Relaxed structures from a DFT study of Au on Ir's site at the intrinsic stacking fault on (111) in Ir (Fm-3m)

They can include metastable forms and reference structures, such as a clean host or a free molecule. Learned potentials proposed many of the starting structures, and made any amorphous part.

A guest at one site (AuIr131), relaxed in r2SCAN:
132
Lattice="8.1569 -4.7094 0 0 9.4187 0 0 0 24.4309" pbc="T T T"
Ir 5.437 -3.139 2.213
Ir 1.359 -0.785 2.212
Ir 4.078 -0.785 2.211
Ir 6.796 -0.785 2.213
Ir 0 1.57 2.212
Ir 2.719 1.57 2.212
Ir 5.439 1.571 2.213
Ir 1.359 3.924 2.211
Ir 4.08 3.925 2.213
Ir 6.798 3.925 2.211
Ir 0 6.278 2.213
Ir 2.719 6.278 2.213
Ir 2.72 -1.57 4.427
Ir 5.441 -1.571 4.436
Ir 1.359 0.785 4.431
Ir 4.079 0.784 4.427
Ir 6.797 0.785 4.429
Ir 0.001 3.141 4.427
Ir 2.718 3.141 4.427
Ir 5.435 3.138 4.436
Ir 8.156 3.14 4.427
Ir 1.359 5.498 4.436
Ir 4.078 5.494 4.429
Ir 6.797 5.493 4.427
Ir 6.793 -2.352 6.651
Ir 2.72 -0.001 6.651
Ir 5.437 0.002 6.652
Ir 8.156 -0.002 6.652
Ir 1.359 2.356 6.651
Ir 4.083 2.357 6.651
Ir 6.799 2.355 6.652
Ir 2.72 4.708 6.652
Ir 5.439 4.711 6.652
Ir 8.156 4.709 6.651
Ir 1.359 7.059 6.651
Ir 4.076 7.064 6.652
Ir 8.133 -3.126 8.832
Ir 2.743 1.583 8.832
Ir 1.359 8.607 8.832
Ir 5.437 -3.138 8.866
Ir 4.068 -0.779 8.876
Ir 6.795 -0.785 8.866
Ir 5.439 1.572 8.866
Ir 1.359 3.912 8.876
Ir 4.081 3.925 8.866
Ir 6.808 3.93 8.876
Ir 0.001 6.277 8.866
Ir 2.718 6.277 8.866
Ir 5.44 -1.571 11.089
Ir 8.141 -1.531 11.088
Au 1.359 0.785 11.087
Ir 4.12 0.779 11.088
Ir 6.797 0.785 11.084
Ir 5.436 3.138 11.089
Ir 8.131 3.106 11.088
Ir 2.735 3.179 11.088
Ir 1.359 5.496 11.089
Ir 4.078 5.494 11.084
Ir 6.755 5.489 11.088
Ir 2.745 7.815 11.088
Ir 4.069 -0.779 13.33
Ir 6.798 -0.784 13.341
Ir 5.439 1.569 13.341
Ir 8.156 1.57 13.341
Ir 1.359 3.913 13.33
Ir 4.078 3.926 13.341
Ir 6.807 3.93 13.33
Ir 2.72 6.279 13.341
Ir 5.437 6.278 13.341
Ir 8.136 -3.128 13.373
Ir 2.739 1.582 13.373
Ir 1.359 8.61 13.373
Ir 1.359 0.785 15.542
Ir 2.721 -1.572 15.558
Ir 5.436 -1.569 15.553
Ir 4.081 0.784 15.558
Ir 6.797 0.785 15.555
Ir -0.001 3.143 15.558
Ir 2.72 3.143 15.558
Ir 5.44 3.141 15.553
Ir 8.155 3.137 15.558
Ir 1.359 5.492 15.553
Ir 4.078 5.494 15.555
Ir 6.794 5.493 15.558
Ir 4.078 -2.354 17.767
Ir 6.796 -2.354 17.77
Ir 0.001 0.001 17.767
Ir 2.718 0.001 17.767
Ir 5.437 0 17.767
Ir 1.359 2.354 17.767
Ir 4.08 2.356 17.77
Ir 6.798 2.355 17.767
Ir 0 4.709 17.767
Ir 2.719 4.709 17.767
Ir 5.438 4.709 17.767
Ir 1.359 7.062 17.77
Ir 5.439 -3.14 19.99
Ir 1.359 -0.785 19.99
Ir 4.079 -0.785 19.989
Ir 6.799 -0.785 19.99
Ir 0 1.57 19.99
Ir 2.719 1.57 19.99
Ir 5.437 1.569 19.99
Ir 1.359 3.925 19.989
Ir 4.077 3.924 19.99
Ir 6.797 3.924 19.989
Ir 0 6.28 19.99
Ir 2.719 6.28 19.99
Ir 6.797 -3.925 22.207
Ir 2.72 -1.57 22.207
Ir 5.437 -1.569 22.208
Ir 1.359 0.785 22.209
Ir 4.079 0.784 22.207
Ir 6.797 0.785 22.206
Ir 0 3.14 22.207
Ir 2.719 3.14 22.207
Ir 5.439 3.14 22.208
Ir 1.359 5.493 22.208
Ir 4.078 5.494 22.206
Ir -0.001 7.849 22.207
Ir 4.078 -2.355 24.426
Ir 6.797 -2.355 24.426
Ir 0.001 0 24.423
Ir 2.718 0 24.423
Ir 5.438 0 24.426
Ir 1.359 2.354 24.423
Ir 4.078 2.355 24.426
Ir 6.797 2.355 24.426
Ir 0 4.709 24.426
Ir 2.719 4.709 24.426
Ir 5.438 4.709 24.426
Ir 1.359 7.064 24.426

A guest at one site (AuIr131), relaxed in r2SCAN:
132
Lattice="8.1569 -4.7094 0 0 9.4187 0 0 0 24.4309" pbc="T T T"
Ir 5.438 -3.14 2.211
Ir 8.155 -3.14 2.208
Ir 4.08 -0.786 2.208
Ir 6.8 -0.786 2.217
Ir 2.719 1.57 2.211
Ir 5.439 1.569 2.208
Ir 1.359 3.926 2.208
Ir 4.079 3.926 2.208
Ir 6.795 3.923 2.217
Ir 0 6.279 2.211
Ir 2.719 6.282 2.217
Ir 1.358 8.633 2.208
Ir 6.798 -3.924 4.43
Ir 2.719 -1.571 4.43
Ir 5.437 -1.57 4.43
Ir 1.358 0.784 4.425
Ir 4.08 0.784 4.425
Ir 6.797 0.786 4.43
Ir -0.001 3.14 4.43
Ir 2.719 3.141 4.425
Ir 5.439 3.14 4.43
Ir 1.359 5.493 4.43
Ir 4.079 5.493 4.43
Ir 0.001 7.849 4.43
Ir 2.719 -0.03 6.613
Ir 1.333 2.37 6.613
Ir 4.104 2.37 6.613
Ir 6.796 -2.352 6.654
Ir 0.009 0.005 6.663
Ir 5.429 0.005 6.663
Ir 8.154 0 6.654
Ir 6.799 2.357 6.654
Ir 2.719 4.7 6.663
Ir 5.441 4.71 6.654
Ir 1.361 7.061 6.654
Ir 4.077 7.061 6.654
Ir 5.438 -3.14 8.87
Ir 8.118 -3.139 8.875
Ir 4.097 -0.819 8.875
Ir 6.796 -0.784 8.877
Au 2.719 1.57 8.855
Ir 5.476 1.57 8.875
Ir 6.798 3.925 8.877
Ir 1.34 3.957 8.875
Ir 4.098 3.957 8.875
Ir 0 6.279 8.87
Ir 2.719 6.278 8.877
Ir 1.341 8.6 8.875
Ir 2.719 -1.562 11.082
Ir 5.439 -1.57 11.093
Ir 1.346 0.777 11.133
Ir 4.092 0.777 11.133
Ir 6.798 0.784 11.093
Ir 0.007 3.135 11.082
Ir 5.431 3.135 11.082
Ir 8.156 3.14 11.093
Ir 2.719 3.155 11.133
Ir 1.36 5.495 11.093
Ir 4.078 5.495 11.093
Ir 6.797 5.493 11.093
Ir 5.438 -3.14 13.338
Ir 8.154 -3.139 13.341
Ir 4.08 -0.788 13.341
Ir 6.797 -0.785 13.339
Ir 2.719 1.57 13.335
Ir 5.441 1.57 13.341
Ir 1.357 3.927 13.341
Ir 4.08 3.927 13.341
Ir 6.797 3.924 13.339
Ir 0 6.279 13.338
Ir 2.719 6.279 13.339
Ir 1.358 8.631 13.341
Ir 6.797 -3.924 15.551
Ir 2.719 -1.57 15.552
Ir 5.438 -1.57 15.551
Ir 1.36 0.785 15.554
Ir 4.078 0.785 15.554
Ir 6.798 0.785 15.551
Ir 0 3.14 15.552
Ir 2.719 3.139 15.554
Ir 5.438 3.14 15.552
Ir 1.359 5.494 15.551
Ir 4.079 5.494 15.551
Ir 0 7.848 15.551
Ir 4.078 -2.354 17.766
Ir 6.798 -2.355 17.766
Ir -0.001 0 17.765
Ir 2.719 0 17.765
Ir 5.438 0 17.765
Ir 1.359 2.355 17.765
Ir 4.079 2.355 17.765
Ir 6.796 2.354 17.766
Ir 0.001 4.709 17.766
Ir 2.719 4.71 17.765
Ir 5.437 4.709 17.766
Ir 1.36 7.065 17.766
Ir 5.438 -3.14 19.987
Ir 1.36 -0.785 19.986
Ir 4.078 -0.785 19.986
Ir 6.797 -0.785 19.988
Ir 0 1.57 19.986
Ir 2.719 1.57 19.99
Ir 5.438 1.57 19.986
Ir 1.359 3.925 19.986
Ir 4.079 3.925 19.986
Ir 6.798 3.925 19.988
Ir 0 6.279 19.987
Ir 2.719 6.278 19.988
Ir 6.797 -3.924 22.206
Ir 2.719 -1.57 22.206
Ir 5.438 -1.57 22.206
Ir 1.36 0.785 22.203
Ir 4.078 0.785 22.203
Ir 6.797 0.785 22.206
Ir 0 3.14 22.206
Ir 2.719 3.139 22.203
Ir 5.438 3.14 22.206
Ir 1.359 5.494 22.206
Ir 4.079 5.494 22.206
Ir 0 7.849 22.206
Ir 4.078 -2.355 24.424
Ir 6.797 -2.354 24.424
Ir 0.002 0.001 24.421
Ir 2.719 0 24.424
Ir 5.436 0.001 24.421
Ir 1.359 2.355 24.424
Ir 4.078 2.355 24.424
Ir 6.798 2.355 24.424
Ir -0.001 4.709 24.424
Ir 2.719 4.707 24.421
Ir 5.439 4.709 24.424
Ir 1.36 7.063 24.424

A guest at one site (AuIr131), relaxed in r2SCAN:
132
Lattice="8.1569 -4.7094 0 0 9.4187 0 0 0 24.4309" pbc="T T T"
Ir 5.437 -3.139 2.21
Ir 1.361 -0.786 2.207
Ir 4.078 -0.783 2.211
Ir 6.796 -0.786 2.211
Ir 0 1.571 2.207
Ir 2.72 1.57 2.21
Ir 5.44 1.569 2.211
Ir 1.361 3.923 2.211
Ir 4.079 3.926 2.211
Ir 6.796 3.924 2.207
Ir 0 6.278 2.21
Ir 2.717 6.279 2.211
Ir 6.776 -3.912 4.394
Ir 2.712 -1.566 4.439
Ir 5.435 -1.57 4.43
Ir 1.381 0.797 4.394
Ir 4.08 0.787 4.43
Ir 6.799 0.783 4.43
Ir 0 3.132 4.439
Ir 2.721 3.139 4.43
Ir 5.445 3.144 4.439
Ir 1.358 5.492 4.43
Ir 4.077 5.497 4.43
Ir 0 7.824 4.394
Ir 4.078 -2.355 6.659
Ir 6.777 -2.319 6.66
Au 0 0 6.657
Ir 2.76 0 6.66
Ir 5.438 0 6.659
Ir 6.777 2.319 6.66
Ir 1.38 2.39 6.66
Ir 4.079 2.355 6.659
Ir 0 4.709 6.659
Ir 2.719 4.709 6.659
Ir 5.397 4.71 6.66
Ir 1.38 7.028 6.66
Ir 5.445 -3.143 8.87
Ir 1.381 -0.798 8.917
Ir 4.08 -0.788 8.879
Ir 6.799 -0.781 8.879
Ir 0 1.595 8.917
Ir 2.712 1.566 8.87
Ir 5.434 1.57 8.879
Ir 1.358 3.928 8.879
Ir 4.076 3.921 8.879
Ir 6.775 3.912 8.917
Ir 0 6.287 8.87
Ir 2.723 6.279 8.879
Ir 6.793 -3.922 11.101
Ir 2.719 -1.57 11.093
Ir 5.44 -1.569 11.091
Ir 1.363 0.787 11.101
Ir 4.078 0.783 11.091
Ir 6.796 0.786 11.091
Ir 0 3.14 11.093
Ir 2.717 3.14 11.091
Ir 5.438 3.139 11.093
Ir 1.361 5.496 11.091
Ir 4.079 5.492 11.091
Ir 0 7.844 11.101
Ir 5.436 -3.139 13.339
Ir 1.361 -0.786 13.341
Ir 4.078 -0.785 13.335
Ir 6.798 -0.785 13.335
Ir 0 1.572 13.341
Ir 2.72 1.571 13.339
Ir 5.438 1.571 13.335
Ir 1.359 3.924 13.335
Ir 4.079 3.924 13.335
Ir 6.796 3.923 13.341
Ir 0 6.278 13.339
Ir 2.719 6.28 13.335
Ir 6.797 -3.924 15.55
Ir 5.439 -1.57 15.548
Ir 1.36 0.785 15.55
Ir 4.078 0.784 15.548
Ir 6.797 0.786 15.548
Ir 2.718 3.14 15.548
Ir 1.36 5.495 15.548
Ir 4.079 5.493 15.548
Ir 0 7.848 15.55
Ir 2.72 -1.57 15.55
Ir 0 3.141 15.55
Ir 5.437 3.139 15.55
Ir 4.078 -2.354 17.764
Ir 6.797 -2.354 17.762
Ir 0 0 17.764
Ir 2.719 0 17.762
Ir 5.438 0 17.762
Ir 1.36 2.355 17.762
Ir 4.079 2.355 17.764
Ir 6.797 2.354 17.762
Ir 0 4.709 17.764
Ir 2.719 4.709 17.762
Ir 5.437 4.71 17.762
Ir 1.36 7.063 17.762
Ir 5.438 -3.14 19.987
Ir 1.359 -0.785 19.983
Ir 4.079 -0.785 19.986
Ir 6.797 -0.785 19.986
Ir 0 1.569 19.983
Ir 2.719 1.57 19.987
Ir 5.438 1.57 19.986
Ir 1.36 3.925 19.986
Ir 4.078 3.925 19.986
Ir 6.798 3.925 19.983
Ir 0 6.28 19.987
Ir 2.719 6.279 19.986
Ir 6.798 -3.925 22.204
Ir 2.717 -1.569 22.201
Ir 5.437 -1.569 22.204
Ir 1.359 0.785 22.204
Ir 4.079 0.786 22.204
Ir 6.798 0.784 22.204
Ir 0 3.138 22.201
Ir 2.72 3.14 22.204
Ir 5.44 3.141 22.201
Ir 1.359 5.493 22.204
Ir 4.078 5.495 22.204
Ir 0 7.849 22.204
Ir 4.081 -2.356 24.428
Ir 6.798 -2.354 24.419
Ir 0 0 24.422
Ir 2.72 -0.001 24.419
Ir 5.438 0 24.423
Ir 1.359 2.356 24.419
Ir 4.076 2.353 24.428
Ir 6.796 2.354 24.419
Ir 0 4.712 24.428
Ir 2.719 4.709 24.423
Ir 5.437 4.709 24.419
Ir 1.36 7.064 24.419

A guest at one site (AuIr131), relaxed in r2SCAN:
132
Lattice="8.1569 -4.7094 0 0 9.4187 0 0 0 24.4309" pbc="T T T"
Ir 0.008 0.005 -0.001
Ir 5.43 0.005 -0.001
Ir 2.719 4.7 -0.001
Ir 5.438 -3.14 2.215
Ir 8.116 -3.14 2.215
Ir 4.099 -0.82 2.215
Ir 6.797 -0.785 2.215
Au 2.719 1.57 2.216
Ir 5.479 1.57 2.215
Ir 6.797 3.924 2.215
Ir 1.339 3.96 2.215
Ir 4.099 3.96 2.215
Ir 0 6.279 2.215
Ir 2.719 6.279 2.215
Ir 1.339 8.599 2.215
Ir 2.719 -1.561 4.431
Ir 5.441 -1.57 4.44
Ir 6.799 0.783 4.44
Ir 0.008 3.135 4.431
Ir 5.43 3.135 4.431
Ir 8.154 3.139 4.44
Ir 1.36 5.497 4.44
Ir 4.078 5.497 4.44
Ir 6.795 5.492 4.44
Ir 1.337 0.772 4.477
Ir 4.101 0.772 4.477
Ir 2.719 3.166 4.477
Ir 4.08 -2.353 6.664
Ir 6.798 -2.357 6.664
Ir 0 0 6.665
Ir 2.719 -0.002 6.667
Ir 5.438 0 6.665
Ir 1.358 2.356 6.667
Ir 4.08 2.356 6.667
Ir 6.797 2.352 6.664
Ir 0.002 4.71 6.664
Ir 2.719 4.71 6.665
Ir 5.436 4.71 6.664
Ir 1.358 7.066 6.664
Ir 5.438 -3.14 8.878
Ir 1.36 -0.786 8.882
Ir 4.078 -0.786 8.882
Ir 6.794 -0.783 8.872
Ir -0.001 1.571 8.882
Ir 2.719 1.57 8.878
Ir 5.439 1.571 8.882
Ir 1.358 3.925 8.882
Ir 4.08 3.925 8.882
Ir 6.8 3.926 8.872
Ir 0 6.279 8.878
Ir 2.719 6.276 8.872
Ir 2.719 -1.568 11.092
Ir 5.439 -1.57 11.09
Ir 1.359 0.785 11.09
Ir 4.079 0.785 11.09
Ir 6.798 0.784 11.09
Ir 0.002 3.138 11.092
Ir 2.719 3.14 11.09
Ir 5.436 3.138 11.092
Ir 8.156 3.139 11.09
Ir 1.359 5.495 11.09
Ir 4.078 5.495 11.09
Ir 6.796 5.494 11.09
Ir 5.438 -3.14 13.332
Ir 1.359 -0.785 13.335
Ir 4.079 -0.785 13.335
Ir 6.798 -0.785 13.335
Ir -0.001 1.569 13.335
Ir 2.719 1.57 13.335
Ir 5.438 1.569 13.335
Ir 1.36 3.925 13.335
Ir 4.078 3.925 13.335
Ir 6.797 3.924 13.335
Ir 0 6.279 13.332
Ir 2.719 6.279 13.335
Ir 6.797 -3.925 15.547
Ir 2.719 -1.57 15.546
Ir 5.439 -1.57 15.547
Ir 1.361 0.785 15.544
Ir 4.077 0.785 15.544
Ir 6.798 0.784 15.547
Ir -0.001 3.14 15.546
Ir 2.719 3.138 15.544
Ir 5.438 3.14 15.546
Ir 1.36 5.495 15.547
Ir 4.078 5.495 15.547
Ir -0.001 7.849 15.547
Ir 4.078 -2.355 17.76
Ir 6.797 -2.354 17.76
Ir 0.002 0.001 17.758
Ir 2.719 0 17.76
Ir 5.436 0.001 17.758
Ir 1.359 2.355 17.76
Ir 4.079 2.355 17.76
Ir 6.798 2.355 17.76
Ir -0.001 4.709 17.76
Ir 2.719 4.707 17.758
Ir 5.439 4.709 17.76
Ir 1.36 7.063 17.76
Ir 5.438 -3.14 19.982
Ir 1.359 -0.785 19.979
Ir 4.079 -0.785 19.979
Ir 6.8 -0.786 19.988
Ir -0.001 1.569 19.979
Ir 2.719 1.57 19.983
Ir 5.439 1.569 19.979
Ir 1.36 3.925 19.979
Ir 4.078 3.925 19.979
Ir 6.795 3.923 19.988
Ir 0 6.279 19.982
Ir 2.719 6.282 19.988
Ir 6.799 -3.922 22.201
Ir 5.435 -1.57 22.201
Ir 8.156 -1.569 22.2
Ir 1.358 0.784 22.198
Ir 4.08 0.784 22.198
Ir 6.796 0.787 22.201
Ir 2.719 3.141 22.198
Ir 5.439 3.14 22.2
Ir 1.358 5.492 22.201
Ir 4.08 5.492 22.201
Ir 0.003 7.849 22.201
Ir 2.719 7.848 22.2
Ir 6.796 -2.352 24.42
Ir 2.719 -0.025 24.385
Ir 8.154 0 24.42
Ir 1.338 2.367 24.385
Ir 4.1 2.367 24.385
Ir 6.799 2.357 24.42
Ir 5.441 4.71 24.42
Ir 1.361 7.061 24.42
Ir 4.077 7.061 24.42

A guest at one site (AuIr131), relaxed in r2SCAN:
132
Lattice="8.1569 -4.7094 0 0 9.4187 0 0 0 24.4309" pbc="T T T"
Ir 5.446 -3.144 2.211
Ir 4.08 -0.788 2.22
Ir 6.799 -0.782 2.22
Ir 2.711 1.565 2.211
Ir 5.435 1.57 2.22
Ir 1.358 3.927 2.22
Ir 4.077 3.922 2.22
Ir 0 6.289 2.211
Ir 2.722 6.279 2.22
Ir 1.381 -0.797 2.258
Ir 0 1.594 2.258
Ir 6.776 3.912 2.258
Ir 6.796 -3.923 4.444
Ir 2.72 -1.571 4.44
Ir 5.44 -1.57 4.44
Ir 1.361 0.786 4.444
Ir 4.077 0.783 4.44
Ir 6.796 0.787 4.44
Ir 0 3.141 4.44
Ir 2.717 3.14 4.44
Ir 5.436 3.139 4.44
Ir 1.361 5.496 4.44
Ir 4.079 5.492 4.44
Ir 0 7.847 4.444
Ir 4.075 -2.353 6.657
Ir 6.797 -2.354 6.666
Ir 0 0 6.663
Ir 2.72 0 6.666
Ir 5.438 0 6.663
Ir 1.36 2.355 6.666
Ir 4.081 2.356 6.657
Ir 6.797 2.354 6.666
Ir 0 4.706 6.657
Ir 2.719 4.709 6.663
Ir 5.437 4.71 6.666
Ir 1.36 7.063 6.666
Ir 5.439 -3.14 8.878
Ir 1.359 -0.785 8.876
Ir 4.079 -0.786 8.876
Ir 6.798 -0.784 8.876
Ir 0 1.57 8.876
Ir 2.718 1.569 8.878
Ir 5.437 1.57 8.876
Ir 1.359 3.926 8.876
Ir 4.078 3.923 8.876
Ir 6.798 3.925 8.876
Ir 0 6.28 8.878
Ir 2.72 6.279 8.876
Ir 6.797 -3.924 11.091
Ir 2.719 -1.57 11.087
Ir 5.438 -1.569 11.088
Ir 1.359 0.785 11.091
Ir 4.079 0.784 11.088
Ir 6.797 0.785 11.088
Ir 0 3.139 11.087
Ir 2.719 3.14 11.088
Ir 5.438 3.14 11.087
Ir 1.36 5.494 11.088
Ir 4.078 5.494 11.088
Ir 0 7.849 11.091
Ir 5.438 -3.14 13.334
Ir 1.359 -0.785 13.33
Ir 4.079 -0.784 13.333
Ir 6.797 -0.785 13.333
Ir 0 1.57 13.33
Ir 2.719 1.57 13.334
Ir 5.438 1.569 13.333
Ir 1.36 3.924 13.333
Ir 4.078 3.925 13.333
Ir 6.797 3.924 13.33
Ir 0 6.279 13.334
Ir 2.719 6.279 13.333
Ir 6.798 -3.925 15.545
Ir 2.718 -1.569 15.543
Ir 5.437 -1.57 15.545
Ir 1.359 0.785 15.545
Ir 4.079 0.786 15.545
Ir 6.798 0.784 15.545
Ir 0 3.138 15.543
Ir 2.72 3.14 15.545
Ir 5.439 3.14 15.543
Ir 1.359 5.493 15.545
Ir 4.078 5.495 15.545
Ir 0 7.849 15.545
Ir 4.081 -2.356 17.765
Ir 6.797 -2.354 17.755
Ir 0 0 17.758
Ir 2.72 0 17.755
Ir 5.438 0 17.758
Ir 1.36 2.356 17.755
Ir 4.075 2.353 17.765
Ir 6.797 2.354 17.755
Ir 0 4.713 17.765
Ir 2.719 4.709 17.758
Ir 5.437 4.709 17.755
Ir 1.36 7.063 17.755
Ir 5.436 -3.139 19.981
Ir 1.361 -0.786 19.977
Ir 4.077 -0.783 19.982
Ir 6.796 -0.787 19.982
Ir 0 1.572 19.977
Ir 2.72 1.571 19.981
Ir 5.44 1.57 19.982
Ir 1.361 3.922 19.982
Ir 4.079 3.927 19.982
Ir 6.796 3.923 19.977
Ir 0 6.278 19.981
Ir 2.717 6.279 19.982
Ir 6.776 -3.912 22.163
Ir 2.711 -1.565 22.21
Ir 5.435 -1.57 22.201
Ir 1.381 0.797 22.163
Ir 4.08 0.788 22.201
Ir 6.799 0.782 22.201
Ir 0 3.13 22.21
Ir 2.722 3.14 22.201
Ir 5.446 3.144 22.21
Ir 1.358 5.492 22.201
Ir 4.077 5.497 22.201
Ir 0 7.824 22.163
Ir 4.078 -2.355 24.426
Ir 6.777 -2.319 24.426
Au 0 0 24.426
Ir 2.76 0 24.426
Ir 5.438 0 24.426
Ir 6.777 2.319 24.426
Ir 1.38 2.39 24.426
Ir 4.078 2.355 24.426
Ir 0 4.709 24.426
Ir 2.719 4.709 24.426
Ir 5.397 4.709 24.426
Ir 1.38 7.029 24.426
